Relaxed structures: P6/mmm LaZn5(11-21) on F-43m BeS(100)

1 cell of LaZn5(11-21) on 4 of BeS(100), with [2-1-1-3] along [01-1]; the film is strained by +3.8% and −2.3% in the plane and −0.6% along its normal. The learned potential PET-MAD placed the film on the substrate, for up to three pairs of terminations. DFT then relaxed up to 6 Å on each side of the interface, with the rest of the substrate held and the rest of the film rigid, and the same atoms of each slab alone.

The interface (32 Be, 6 La, 32 S and 30 Zn atoms), relaxed in r2SCAN+rVV10:
100
Lattice="0 6.8798 0 -6.8798 0 0 0 0 44.8" pbc="T T F"
Be 0 0.002 6.721
Be -3.439 3.442 6.721
S -3.439 1.583 6.887
S -0.003 1.859 6.886
S 0 5.022 6.887
S -3.442 5.299 6.886
Be -5.161 1.719 8.138
Be -1.719 1.717 8.139
Be -5.159 5.156 8.139
Be -1.721 5.159 8.138
S -5.154 3.439 9.364
S -1.726 3.438 9.363
S -5.165 6.878 9.363
S -1.714 6.878 9.364
Be -3.439 0 10.572
Be 0 0 10.581
Be -3.44 3.44 10.581
Be 0 3.44 10.572
S -3.44 1.72 11.776
S 0 1.72 11.776
S -3.44 5.16 11.776
S 0 5.16 11.776
Be -5.16 1.72 12.992
Be -1.72 1.72 12.992
Be -5.16 5.16 12.992
Be -1.72 5.16 12.992
S -5.16 0 14.208
S -1.72 0 14.208
S -5.16 3.44 14.208
S -1.72 3.44 14.208
Be -3.44 0 15.425
Be 0 0 15.425
Be -3.44 3.44 15.425
Be 0 3.44 15.425
S -3.44 1.72 16.641
S 0 1.72 16.641
S -3.44 5.16 16.641
S 0 5.16 16.641
Be -5.16 1.72 17.857
Be -1.72 1.72 17.857
Be -5.16 5.16 17.857
Be -1.72 5.16 17.857
S -5.16 0 19.073
S -1.72 0 19.073
S -5.16 3.44 19.073
S -1.72 3.44 19.073
Be -3.44 -0.001 20.288
Be -0.003 0.006 20.286
Be -3.427 3.44 20.284
Be -0.006 3.444 20.285
S -3.42 1.724 21.501
S -0.003 1.729 21.508
S -3.421 5.153 21.497
S -0.02 5.164 21.493
Be -5.164 5.197 22.647
Be -5.148 1.786 22.682
Be -1.711 1.648 22.759
Be -1.718 5.152 22.762
S -5.07 0.047 23.82
S -1.826 3.383 23.947
S -5.238 3.529 23.944
S -1.571 6.822 24.038
Be -3.374 0.005 24.922
Be -0.107 3.27 24.962
Zn -3.608 3.595 25.737
La -6.119 6.152 26.291
Zn -3.757 1.331 26.929
Zn -5.989 2.593 26.973
Zn -1.266 3.81 26.986
Zn -2.958 5.8 26.963
Zn -1.379 1.402 28.01
Zn -1.237 5.833 28.946
Zn -5.831 1.169 29.014
La -3.585 3.559 29.126
Zn -3.51 0.141 29.192
Zn -0.101 3.535 29.233
Zn -5.82 5.796 30.254
Zn -4.565 1.141 31.396
La -1.125 1.141 31.396
Zn -5.733 3.413 31.396
Zn -1.126 4.581 31.396
Zn -3.398 5.749 31.396
Zn -3.352 3.368 32.525
Zn -3.312 0.977 33.623
Zn -5.567 2.145 33.62
Zn -0.968 3.325 33.623
La -5.556 5.572 33.619
Zn -2.129 5.585 33.614
Zn -0.927 0.94 34.743
Zn -5.435 0.856 35.831
Zn -0.841 5.451 35.835
Zn -6.594 3.117 35.857
La -3.156 3.174 35.867
Zn -3.107 6.599 35.855
Zn -5.359 5.374 37.088
Zn -4.122 0.737 38.055
La -0.739 0.755 38.083
Zn -0.731 4.117 38.055
Zn -5.285 3.003 38.176
Zn -2.992 5.297 38.178

The strained slab of P6/mmm LaZn5(11-21) alone (6 La and 30 Zn atoms), relaxed in r2SCAN+rVV10:
36
Lattice="0 6.8798 0 -6.8798 0 0 0 0 25.6" pbc="T T F"
Zn -3.761 3.769 6.786
Zn -3.58 1.323 7.34
Zn -1.314 3.59 7.34
Zn -5.9 2.632 7.447
Zn -2.624 5.908 7.447
La -5.951 5.96 7.493
Zn -1.264 1.275 8.509
Zn -3.564 0.068 9.707
Zn -5.8 1.29 9.711
Zn -0.058 3.574 9.707
Zn -1.28 5.811 9.712
La -3.47 3.48 9.819
Zn -5.752 5.763 10.846
Zn -4.545 1.117 11.997
La -1.105 1.117 11.997
Zn -5.712 3.389 11.997
Zn -1.105 4.556 11.997
Zn -3.377 5.724 11.997
Zn -3.332 3.344 13.126
Zn -3.292 0.953 14.225
Zn -5.547 2.121 14.221
Zn -0.947 3.301 14.225
La -5.536 5.548 14.22
Zn -2.108 5.56 14.215
Zn -0.906 0.916 15.344
Zn -5.415 0.831 16.432
Zn -0.82 5.427 16.436
Zn -6.574 3.092 16.459
La -3.135 3.15 16.468
Zn -3.086 6.575 16.456
Zn -5.339 5.35 17.69
Zn -4.101 0.713 18.657
La -0.718 0.731 18.684
Zn -0.711 4.093 18.656
Zn -5.265 2.979 18.777
Zn -2.971 5.273 18.779

The interface (32 Be, 6 La, 32 S and 30 Zn atoms), relaxed in r2SCAN+rVV10:
100
Lattice="0 6.8798 0 -6.8798 0 0 0 0 44.8" pbc="T T F"
Be 0 0.002 6.689
Be -3.439 3.442 6.689
S -3.439 1.583 6.854
S -0.003 1.859 6.853
S 0 5.022 6.854
S -3.442 5.299 6.853
Be -5.161 1.719 8.105
Be -1.719 1.717 8.107
Be -5.159 5.156 8.107
Be -1.721 5.159 8.105
S -5.154 3.439 9.331
S -1.726 3.438 9.33
S -5.165 6.878 9.33
S -1.714 6.878 9.331
Be -3.439 0 10.54
Be 0 0 10.548
Be -3.44 3.44 10.548
Be 0 3.44 10.54
S -3.44 1.72 11.743
S 0 1.72 11.743
S -3.44 5.16 11.743
S 0 5.16 11.743
Be -5.16 1.72 12.96
Be -1.72 1.72 12.96
Be -5.16 5.16 12.96
Be -1.72 5.16 12.96
S -5.16 0 14.176
S -1.72 0 14.176
S -5.16 3.44 14.176
S -1.72 3.44 14.176
Be -3.44 0 15.392
Be 0 0 15.392
Be -3.44 3.44 15.392
Be 0 3.44 15.392
S -3.44 1.72 16.608
S 0 1.72 16.608
S -3.44 5.16 16.608
S 0 5.16 16.608
Be -5.16 1.72 17.824
Be -1.72 1.72 17.824
Be -5.16 5.16 17.824
Be -1.72 5.16 17.824
S -5.16 0 19.041
S -1.72 0 19.041
S -5.16 3.44 19.041
S -1.72 3.44 19.041
Be -6.879 0.005 20.248
Be -3.436 3.445 20.253
Be -0.01 3.449 20.254
Be -3.435 6.875 20.253
S -3.429 1.721 21.455
S -0.021 1.723 21.456
S -3.435 5.16 21.483
S 0 5.175 21.471
Be -5.164 1.753 22.626
Be -1.731 1.704 22.695
Be -1.707 5.139 22.69
Be -5.164 5.185 22.692
S -5.293 0.062 23.833
S -5.069 3.437 23.896
S -1.621 3.416 23.883
S -1.837 6.867 24.009
Be -3.663 0.369 24.934
Be -6.784 3.229 25.036
Zn -6.72 0.631 25.845
Zn -4.658 2.51 26.167
La -2.272 4.839 26.239
Zn -2.252 1.6 26.471
Zn -6.015 4.918 26.489
Zn -4.477 0.168 27.277
La -6.792 2.474 28.423
Zn -6.79 6.111 28.532
Zn -2.225 0.213 28.588
Zn -3.409 2.531 28.57
Zn -4.528 4.8 28.554
Zn -2.132 4.745 29.632
Zn -6.618 4.732 30.728
La -4.371 0.135 30.796
Zn -0.907 0.132 30.773
Zn -2.078 2.394 30.785
Zn -4.386 3.539 30.773
Zn -6.583 2.365 31.903
Zn -1.931 1.152 33.032
Zn -4.203 2.32 33.032
Zn -5.371 4.592 33.032
La -1.93 4.592 33.032
Zn -6.538 6.864 33.032
Zn -4.157 6.817 34.167
La -6.423 2.206 35.177
Zn -2.972 2.123 35.269
Zn -4.092 4.437 35.292
Zn -6.345 5.626 35.267
Zn -1.781 6.751 35.292
Zn -1.726 4.383 36.47
Zn -3.997 3.076 37.517
Zn -0.43 6.646 37.513
Zn -1.74 2.013 37.575
Zn -6.238 4.392 37.576
La -3.955 6.609 37.55
Zn -6.138 1.908 38.205

The strained slab of P6/mmm LaZn5(11-21) alone (6 La and 30 Zn atoms), relaxed in r2SCAN+rVV10:
36
Lattice="0 6.8798 0 -6.8798 0 0 0 0 25.6" pbc="T T F"
Zn -0.06 0.346 6.735
Zn -4.581 2.705 6.735
Zn -2.3 1.551 6.874
Zn -5.789 4.943 6.876
La -2.309 4.955 6.871
Zn -4.576 0.342 7.821
Zn -2.197 0.269 9.107
La -6.768 2.536 9.106
Zn -3.329 2.567 9.089
Zn -4.501 4.845 9.107
Zn -6.8 5.976 9.089
Zn -2.106 4.753 10.165
Zn -2.101 2.376 11.348
Zn -6.608 4.749 11.347
La -4.37 0.139 11.365
Zn -0.925 0.121 11.368
Zn -4.351 3.573 11.367
Zn -6.581 2.352 12.483
Zn -1.929 1.138 13.612
Zn -4.201 2.306 13.612
Zn -5.368 4.579 13.612
La -1.928 4.578 13.612
Zn -6.536 6.851 13.612
Zn -4.155 6.804 14.747
Zn -2.97 2.11 15.849
La -6.421 2.193 15.756
Zn -6.343 5.613 15.847
Zn -4.089 4.424 15.872
Zn -1.779 6.738 15.872
Zn -1.724 4.37 17.05
Zn -3.995 3.062 18.097
La -3.952 6.596 18.13
Zn -0.428 6.633 18.093
Zn -1.737 1.999 18.155
Zn -6.235 4.379 18.156
Zn -6.136 1.895 18.785

The interface (32 Be, 6 La, 32 S and 30 Zn atoms), relaxed in r2SCAN+rVV10:
100
Lattice="0 6.8798 0 -6.8798 0 0 0 0 46.08" pbc="T T F"
S -3.443 1.724 6.91
S -0.003 5.164 6.91
Be -4.734 1.718 8.334
Be -2.154 1.718 8.335
Be -5.594 5.158 8.335
Be -1.294 5.158 8.334
S -5.16 3.438 9.426
S -1.725 3.438 9.427
S -5.164 6.878 9.427
S -1.72 6.878 9.426
Be -0.002 3.415 10.648
Be -3.442 6.855 10.648
Be -0.003 0.022 10.653
Be -3.442 3.462 10.653
S -3.44 1.717 11.846
S 0 5.157 11.846
S 0 1.721 11.868
S -3.44 5.16 11.868
Be -5.16 1.72 13.066
Be -1.72 1.72 13.066
Be -5.16 5.16 13.066
Be -1.72 5.16 13.066
S -5.16 0 14.282
S -1.72 0 14.282
S -5.16 3.44 14.282
S -1.72 3.44 14.282
Be -3.44 0 15.498
Be 0 0 15.498
Be -3.44 3.44 15.498
Be 0 3.44 15.498
S -3.44 1.72 16.714
S 0 1.72 16.714
S -3.44 5.16 16.714
S 0 5.16 16.714
Be -5.16 1.72 17.93
Be -1.72 1.72 17.93
Be -5.16 5.16 17.93
Be -1.72 5.16 17.93
S -5.16 0 19.147
S -1.72 0 19.147
S -5.16 3.44 19.147
S -1.72 3.44 19.147
Be -3.44 0 20.363
Be 0 0 20.363
Be -3.44 3.44 20.363
Be 0 3.44 20.363
S -3.429 1.727 21.584
S -0.015 1.726 21.565
S -3.422 5.156 21.58
S -0.011 5.155 21.581
Be -5.179 1.702 22.751
Be -1.705 1.745 22.821
Be -1.719 5.138 22.833
Be -5.151 5.185 22.758
S -5.17 3.44 23.919
S -5.175 0.009 23.98
S -1.705 0.011 23.981
S -1.704 3.432 24.141
Be -3.421 0.042 25.14
Be -3.602 3.376 25.22
Be -0.021 6.875 25.204
Be -6.707 3.498 25.27
S -3.563 5.225 26.275
S -6.699 1.659 26.419
Zn -3.888 1.462 27.001
Zn -6.573 5.462 27.077
Zn -5.246 3.461 27.449
Zn -1.809 6.878 27.364
La -1.784 3.43 27.467
Zn -4.228 5.792 28.638
La -6.321 0.972 29.472
Zn -2.932 0.995 29.501
Zn -6.312 4.496 29.554
Zn -4.047 3.252 29.656
Zn -1.726 5.638 29.662
Zn -1.659 3.207 30.716
Zn -1.613 0.818 31.774
Zn -3.894 1.956 31.824
Zn -6.156 3.152 31.776
La -3.889 5.434 31.844
Zn -0.41 5.446 31.826
Zn -6.121 0.784 32.943
Zn -3.741 0.739 34.072
Zn -4.909 3.011 34.072
La -1.469 3.011 34.072
Zn -6.077 5.283 34.072
Zn -1.469 6.45 34.072
Zn -3.695 5.236 35.206
La -5.961 0.625 36.216
Zn -2.51 0.542 36.309
Zn -3.63 2.856 36.331
Zn -5.883 4.045 36.306
Zn -1.32 5.17 36.331
Zn -1.264 2.802 37.51
Zn -1.278 0.432 38.615
Zn -3.536 1.495 38.557
Zn -5.776 2.811 38.616
La -3.493 5.028 38.59
Zn -6.848 5.065 38.553
Zn -5.676 0.327 39.245
